Relaxed structures: Pnma SnSe(100) on P-4m2 AlInP2(100) [zincblende (110)]

6 cells of SnSe(100) on 5 of AlInP2(100), with [02-1] along [02-1]; the film is strained by +4.8% and −4.5% in the plane and +0.4% along its normal. The learned potential PET-MAD placed the film on the substrate, for up to three pairs of terminations. DFT then relaxed up to 6 Å on each side of the interface, with the rest of the substrate held and the rest of the film rigid, and the same atoms of each slab alone.

The strained slab of Pnma SnSe(100) alone (48 Se and 48 Sn atoms), relaxed in r2SCAN+rVV10:
96
Lattice="-7.9992 5.688 0 -3.9996 -11.3759 0 0 0 33.6" pbc="T T F"
Sn -5.68 -9.34 6.663
Sn -7.704 -5.638 6.669
Sn -3.68 -3.653 6.663
Sn -9.757 -2.006 6.67
Sn -5.705 0.05 6.669
Sn -7.759 3.682 6.669
Se -4.403 -6.811 6.907
Se -10.329 -4.737 6.94
Se -6.288 -2.688 6.938
Se -2.405 -1.123 6.907
Se -8.33 0.951 6.938
Se -4.289 2.999 6.937
Se -5.396 -9.631 9.34
Se -7.291 -5.548 9.35
Se -3.396 -3.943 9.339
Se -5.292 0.141 9.349
Se -9.332 -1.887 9.352
Se -7.333 3.802 9.351
Sn -4.692 -6.551 9.601
Sn -10.77 -4.85 9.643
Sn -6.706 -2.827 9.638
Sn -2.692 -0.862 9.601
Sn -8.77 0.838 9.641
Sn -4.707 2.862 9.637
Sn -2.925 -8.177 12.427
Sn -8.925 -6.281 12.427
Sn -4.925 -4.385 12.427
Sn -0.925 -2.489 12.427
Sn -6.925 -0.593 12.427
Sn -2.925 1.303 12.427
Se -6.338 -7.377 12.745
Se -2.339 -5.481 12.745
Se -8.338 -3.585 12.745
Se -4.339 -1.689 12.745
Se -0.339 0.207 12.745
Se -6.338 2.103 12.745
Se -3.335 -8.324 15.148
Se -9.334 -6.428 15.148
Se -5.335 -4.532 15.148
Se -1.335 -2.636 15.148
Se -7.335 -0.74 15.148
Se -3.335 1.156 15.148
Sn -3.924 -11.024 15.464
Sn -5.924 -7.232 15.464
Sn -1.924 -5.336 15.464
Sn -7.923 -3.44 15.464
Sn -3.924 -1.544 15.464
Sn -5.924 2.248 15.464
Sn -5.867 -9.538 18.189
Sn -7.867 -5.746 18.189
Sn -3.867 -3.85 18.189
Sn -9.866 -1.954 18.189
Sn -5.867 -0.058 18.189
Sn -7.867 3.734 18.189
Se -4.454 -6.543 18.514
Se -10.453 -4.647 18.514
Se -6.453 -2.751 18.514
Se -2.454 -0.855 18.514
Se -8.453 1.041 18.514
Se -4.454 2.937 18.514
Se -5.451 -9.382 20.908
Se -7.451 -5.59 20.908
Se -3.451 -3.694 20.908
Se -9.45 -1.798 20.908
Se -5.451 0.098 20.908
Se -7.451 3.89 20.908
Sn -4.863 -6.689 21.235
Sn -10.862 -4.793 21.235
Sn -6.863 -2.897 21.235
Sn -2.863 -1.001 21.235
Sn -8.862 0.895 21.235
Sn -4.863 2.791 21.235
Sn -3.028 -8.16 24.026
Sn -9.028 -6.264 24.026
Sn -5.028 -4.368 24.026
Sn -1.028 -2.472 24.026
Sn -7.028 -0.576 24.026
Sn -3.028 1.32 24.026
Se -6.414 -7.324 24.287
Se -2.415 -5.428 24.287
Se -8.414 -3.532 24.287
Se -4.415 -1.636 24.287
Se -0.415 0.26 24.287
Se -6.414 2.156 24.287
Se -3.408 -8.273 26.717
Se -9.407 -6.377 26.717
Se -5.408 -4.481 26.717
Se -1.408 -2.585 26.717
Se -7.408 -0.689 26.717
Se -3.408 1.207 26.717
Sn -4.024 -11.024 26.984
Sn -6.024 -7.232 26.984
Sn -2.024 -5.336 26.984
Sn -8.023 -3.44 26.984
Sn -4.024 -1.544 26.984
Sn -6.024 2.248 26.984

The interface (25 Al, 25 In, 50 P, 48 Se and 48 Sn atoms), relaxed in r2SCAN+rVV10:
196
Lattice="-7.9992 5.688 0 -3.9996 -11.3759 0 0 0 56" pbc="T T F"
P -6.004 -7.439 7.274
P -10.004 -1.751 7.274
P -6.004 -1.75 7.274
P -2.005 -1.751 7.274
P -6.004 3.937 7.274
In -8.005 -6.11 7.857
In -4.005 -6.11 7.857
In -8.005 -0.422 7.857
In -4.005 -0.422 7.857
In -8.005 5.266 7.857
P -4 -9.848 9.412
Al -5.999 -8.556 9.363
P -8 -4.16 9.412
P -4 -4.16 9.412
Al -9.998 -2.868 9.363
Al -5.999 -2.868 9.363
Al -1.999 -2.868 9.363
P -8 1.528 9.412
P -4 1.528 9.412
Al -5.999 2.82 9.363
P -5.998 -7.271 11.405
P -9.998 -1.583 11.405
P -5.998 -1.583 11.405
P -1.998 -1.583 11.405
P -5.998 4.105 11.405
In -7.997 -5.705 11.453
In -3.997 -5.706 11.453
In -7.997 -0.017 11.453
In -3.997 -0.018 11.453
In -7.997 5.67 11.453
P -4 -9.826 13.421
Al -5.999 -8.532 13.421
P -7.999 -4.138 13.421
P -4 -4.138 13.421
Al -9.999 -2.844 13.421
Al -5.999 -2.844 13.421
Al -2 -2.844 13.421
P -7.999 1.55 13.421
P -4 1.55 13.421
Al -5.999 2.844 13.421
P -5.999 -7.238 15.421
In -7.999 -5.688 15.421
In -4 -5.688 15.421
P -9.999 -1.55 15.421
P -5.999 -1.55 15.421
P -2 -1.55 15.421
In -7.999 0 15.421
In -4 0 15.421
In 0 0 15.421
P -5.999 4.138 15.421
P -4 -9.826 17.421
Al -5.999 -8.532 17.421
P -7.999 -4.138 17.421
P -4 -4.138 17.421
Al -9.999 -2.844 17.421
Al -5.999 -2.844 17.421
Al -2 -2.844 17.421
P -7.999 1.55 17.421
P -4 1.55 17.421
Al -5.999 2.844 17.421
P -5.999 -7.238 19.42
In -7.999 -5.688 19.42
In -4 -5.688 19.42
P -9.999 -1.55 19.42
P -5.999 -1.55 19.42
P -2 -1.55 19.42
In -7.999 0 19.42
In -4 0 19.42
In 0 0 19.42
P -5.999 4.138 19.42
P -4.005 -9.861 21.446
Al -6.005 -8.556 21.387
P -3.998 -4.127 21.419
Al -10 -2.878 21.37
Al -6.007 -2.843 21.425
Al -1.99 -2.841 21.412
P -7.989 1.537 21.444
Al -5.992 2.843 21.433
P -7.997 -4.169 21.453
P -4.004 1.52 21.453
P -9.992 -1.491 23.296
P -5.993 -7.201 23.35
In -4.005 -5.656 23.443
P -2.013 -1.533 23.418
In -8.026 -5.691 23.519
P -5.987 -1.564 23.459
In -7.968 0.009 23.489
In -4.021 0.029 23.538
P -5.998 4.101 23.468
In -7.968 5.667 23.499
Al -9.978 -3.139 24.912
Al -5.958 -8.86 24.982
Al -2.034 -3.191 25.077
Al -5.989 -3.137 25.23
Al -6.015 2.784 25.467
P -3.94 -9.902 25.58
P -4.003 -4.337 25.603
P -8.047 -4.235 25.608
P -8.019 1.445 25.571
P -3.951 1.512 25.601
Se -6.299 3.775 27.728
Sn -3.92 -6.35 28.148
Sn -9.992 -4.784 28.118
Sn -6.081 -2.76 28.249
Sn -1.94 -0.712 28.239
Sn -7.68 -8.548 28.325
Sn -7.904 0.918 28.384
Se -8.617 -1.849 28.504
Se -6.505 -5.433 28.625
Se -2.597 -3.997 28.646
Se -4.719 -9.703 28.75
Se -4.527 0.209 28.75
Se -3.652 -6.847 30.933
Se -9.579 -4.828 30.944
Se -5.501 -2.64 30.89
Se -1.621 -1.208 30.944
Se -7.592 -8.317 31.108
Sn -2.922 -3.725 31.302
Sn -9.082 -2.107 31.251
Se -7.544 0.944 31.296
Sn -4.978 -9.311 31.399
Sn -6.977 -5.631 31.352
Sn -4.898 0.032 31.429
Sn -7.177 3.556 31.822
Sn -5.116 -7.215 34.133
Sn -11.116 -5.32 34.133
Sn -7.116 -3.424 34.133
Sn -3.116 -1.527 34.133
Sn -9.116 0.368 34.133
Sn -5.116 2.264 34.133
Se -8.53 -6.415 34.452
Se -4.53 -4.519 34.452
Se -10.529 -2.623 34.452
Se -6.53 -0.727 34.452
Se -2.53 1.169 34.452
Se -8.53 3.065 34.452
Se -5.526 -7.362 36.854
Se -11.525 -5.466 36.854
Se -7.526 -3.57 36.854
Se -3.526 -1.674 36.854
Se -9.526 0.222 36.854
Se -5.526 2.118 36.854
Sn -8.115 -6.27 37.171
Sn -4.115 -4.374 37.171
Sn -10.114 -2.478 37.171
Sn -6.115 -0.582 37.171
Sn -2.115 1.314 37.171
Sn -8.115 3.21 37.171
Sn -4.058 -6.681 39.895
Sn -10.058 -4.785 39.895
Sn -6.058 -2.889 39.895
Sn -2.058 -0.993 39.895
Sn -8.058 0.903 39.895
Sn -4.058 2.799 39.895
Se -4.645 -9.374 40.22
Se -6.644 -5.582 40.22
Se -2.645 -3.686 40.22
Se -8.644 -1.79 40.22
Se -4.645 0.106 40.22
Se -6.644 3.898 40.22
Se -7.642 -8.42 42.615
Se -3.642 -6.524 42.615
Se -9.642 -4.629 42.615
Se -5.642 -2.732 42.615
Se -1.642 -0.836 42.615
Se -7.642 1.059 42.615
Sn -5.054 -9.52 42.941
Sn -7.054 -5.728 42.941
Sn -3.054 -3.832 42.941
Sn -9.054 -1.936 42.941
Sn -5.054 -0.04 42.941
Sn -7.054 3.752 42.941
Sn -5.219 -7.198 45.733
Sn -11.219 -5.302 45.733
Sn -7.219 -3.406 45.733
Sn -3.22 -1.51 45.733
Sn -9.219 0.386 45.733
Sn -5.219 2.282 45.733
Se -8.605 -6.363 45.993
Se -4.606 -4.467 45.993
Se -10.605 -2.571 45.993
Se -6.605 -0.675 45.993
Se -2.606 1.221 45.993
Se -8.605 3.117 45.993
Se -5.599 -7.311 48.424
Se -11.598 -5.415 48.424
Se -7.599 -3.519 48.424
Se -3.599 -1.623 48.424
Se -9.599 0.273 48.424
Se -5.599 2.169 48.424
Sn -8.214 -6.27 48.69
Sn -4.215 -4.374 48.69
Sn -10.214 -2.478 48.69
Sn -6.215 -0.582 48.69
Sn -2.215 1.314 48.69
Sn -8.214 3.21 48.69
